Relaxed structures: Pm-3m SrMg(110) on Fm-3m Au(111)

6 cells of SrMg(110) on 20 of Au(111), with [1-12] along [2-1-1]; the film is strained by +0.4% and −1.6% in the plane and +0.2% along its normal. The learned potential PET-MAD placed the film on the substrate, for up to three pairs of terminations. DFT then relaxed up to 6 Å on each side of the interface, with the rest of the substrate held and the rest of the film rigid, and the same atoms of each slab alone.

The interface (100 Au, 24 Mg and 24 Sr atoms), relaxed in r2SCAN+rVV10:
148
Lattice="-8.722 5.0357 0 -7.2684 -12.5892 0 0 0 34.56" pbc="T T F"
Au -7.267 -10.913 6.755
Au -11.628 -8.395 6.755
Au -8.721 -8.395 6.755
Au -5.813 -8.395 6.755
Au -13.082 -5.878 6.755
Au -10.174 -5.878 6.755
Au -7.267 -5.878 6.755
Au -4.359 -5.878 6.755
Au -11.628 -3.36 6.755
Au -8.721 -3.36 6.755
Au -5.813 -3.36 6.755
Au -2.906 -3.36 6.755
Au -10.174 -0.842 6.755
Au -7.267 -0.842 6.755
Au -4.359 -0.842 6.755
Au -1.452 -0.842 6.755
Au -8.721 1.676 6.755
Au -5.813 1.676 6.755
Au -2.906 1.676 6.755
Au -7.267 4.194 6.755
Au -8.722 -10.075 9.183
Au -13.083 -7.558 9.183
Au -10.176 -7.558 9.183
Au -7.268 -7.558 9.183
Au -14.537 -5.04 9.183
Au -11.629 -5.04 9.183
Au -8.722 -5.04 9.183
Au -5.815 -5.04 9.183
Au -13.083 -2.522 9.183
Au -10.176 -2.522 9.183
Au -7.268 -2.522 9.183
Au -4.361 -2.522 9.183
Au -11.629 -0.004 9.183
Au -8.722 -0.004 9.183
Au -5.814 -0.004 9.183
Au -2.907 -0.004 9.183
Au -10.176 2.514 9.183
Au -7.268 2.514 9.183
Au -4.361 2.514 9.183
Au -8.722 5.032 9.183
Au -10.176 -9.232 11.554
Au -7.268 -9.232 11.554
Au -14.537 -6.714 11.554
Au -11.629 -6.714 11.554
Au -8.722 -6.714 11.554
Au -5.815 -6.714 11.554
Au -13.083 -4.196 11.554
Au -10.176 -4.196 11.554
Au -7.268 -4.196 11.554
Au -4.361 -4.196 11.554
Au -11.629 -1.679 11.554
Au -8.722 -1.679 11.554
Au -5.815 -1.679 11.554
Au -2.907 -1.679 11.554
Au -10.176 0.839 11.554
Au -7.268 0.839 11.554
Au -4.361 0.839 11.554
Au -1.454 0.839 11.554
Au -8.722 3.357 11.554
Au -5.815 3.357 11.554
Au -14.352 -8.449 13.829
Au -10.287 -0.863 13.804
Au -8.705 1.764 13.826
Au -7.239 -10.868 13.895
Au -5.833 -8.409 13.895
Au -13.003 -5.905 13.917
Au -10.14 -5.882 13.95
Au -7.253 -5.864 13.93
Au -11.665 -3.353 13.909
Au -8.736 -3.336 13.936
Au -2.957 -3.338 13.917
Au -7.284 -0.87 13.916
Au -1.519 -0.831 13.869
Au -10.159 -10.911 14.012
Au -11.523 -8.425 14.008
Au -8.723 -8.414 13.963
Au -4.391 -0.86 14.018
Au -5.752 1.624 13.992
Au -4.411 -5.856 14.051
Au -5.835 -3.352 14.058
Au -9.047 0.132 16.01
Au -8.537 4.92 15.985
Au -8.634 -4.964 16.337
Au -4.685 -7.862 16.429
Au -7.404 -7.609 16.351
Au -14.155 -5.516 16.446
Au -11.367 -4.797 16.385
Au -1.445 -2.352 16.411
Au -10.707 -2.051 16.384
Au -7.411 2.368 16.419
Au -12.964 -7.989 16.477
Au -3.14 -4.587 16.501
Au -7.68 -2.369 16.533
Au -6.116 -0.019 16.468
Au -2.711 0.048 16.475
Au -8.421 -10.182 16.556
Au -10.206 -7.45 16.562
Au -5.864 -5.138 16.571
Au -4.556 -2.245 16.627
Au -4.283 2.26 16.625
Mg -9.738 -3.446 18.348
Mg -6.372 -9.118 18.4
Mg -9.969 -9.317 18.591
Mg -6.153 -3.258 18.578
Mg -2.673 -2.95 18.661
Mg -6.156 2.978 18.654
Sr -8.403 -0.132 18.841
Sr -0.423 0.158 18.832
Sr -12.164 -6.282 18.908
Sr -3.942 -6.291 18.923
Sr -8.067 -6.289 19.03
Sr -4.418 0.012 19.016
Mg -14.232 -6.954 21.841
Sr -8.304 -3.305 21.84
Mg -10.595 -0.575 21.842
Sr -11.896 -9.617 21.917
Sr -7.807 -9.265 21.853
Mg -6.001 -6.071 21.945
Sr -4.211 -2.952 21.917
Sr -8.779 2.529 21.883
Mg -10.113 -6.5 21.95
Sr -12.415 -3.768 21.99
Mg -6.482 -0.174 21.956
Mg -2.356 0.192 21.953
Sr -7.572 -12.159 24.829
Sr -12.175 -6.704 24.829
Sr -8.057 -6.284 24.829
Sr -3.938 -5.864 24.829
Sr -8.541 -0.409 24.829
Sr -4.422 0.011 24.829
Mg -9.871 -9.43 24.938
Mg -5.753 -9.01 24.938
Mg -10.356 -3.555 24.938
Mg -6.237 -3.135 24.938
Mg -2.118 -2.715 24.938
Mg -6.722 2.74 24.938
Mg -14.235 -6.92 27.639
Mg -10.116 -6.5 27.639
Mg -5.997 -6.081 27.639
Mg -10.6 -0.625 27.639
Mg -6.482 -0.206 27.639
Mg -2.363 0.214 27.639
Sr -11.932 -9.648 27.847
Sr -7.813 -9.229 27.847
Sr -12.417 -3.773 27.847
Sr -8.298 -3.354 27.847
Sr -4.179 -2.934 27.847
Sr -8.783 2.521 27.847

The strained slab of Pm-3m SrMg(110) alone (24 Mg and 24 Sr atoms), relaxed in r2SCAN+rVV10:
48
Lattice="-8.722 5.0357 0 -7.2684 -12.5892 0 0 0 22.4" pbc="T T F"
Sr -7.553 -12.159 6.714
Sr -12.162 -6.696 6.711
Sr -8.041 -6.292 6.712
Sr -3.921 -5.868 6.714
Sr -8.524 -0.404 6.711
Sr -4.404 0.005 6.712
Mg -9.869 -9.432 6.988
Mg -5.739 -9.01 6.985
Mg -10.337 -3.557 6.987
Mg -6.23 -3.139 6.995
Mg -2.102 -2.716 6.985
Mg -6.706 2.738 6.982
Mg -14.217 -6.901 9.607
Mg -10.106 -6.486 9.603
Mg -5.985 -6.059 9.605
Mg -10.581 -0.607 9.606
Mg -6.467 -0.198 9.602
Mg -2.349 0.23 9.603
Sr -11.923 -9.636 9.803
Sr -7.801 -9.215 9.801
Sr -12.403 -3.749 9.803
Sr -8.289 -3.339 9.806
Sr -4.16 -2.919 9.803
Sr -8.764 2.538 9.807
Sr -7.562 -12.155 12.671
Sr -12.166 -6.7 12.671
Sr -8.047 -6.28 12.671
Sr -3.928 -5.86 12.671
Sr -8.531 -0.405 12.671
Sr -4.413 0.015 12.671
Mg -9.862 -9.425 12.78
Mg -5.743 -9.006 12.78
Mg -10.346 -3.551 12.78
Mg -6.228 -3.131 12.78
Mg -2.109 -2.711 12.78
Mg -6.712 2.744 12.78
Mg -14.225 -6.916 15.481
Mg -10.106 -6.496 15.481
Mg -5.988 -6.076 15.481
Mg -10.591 -0.621 15.481
Mg -6.472 -0.202 15.481
Mg -2.353 0.218 15.481
Sr -11.923 -9.644 15.689
Sr -7.804 -9.225 15.689
Sr -12.407 -3.769 15.689
Sr -8.288 -3.35 15.689
Sr -4.17 -2.93 15.689
Sr -8.773 2.525 15.689
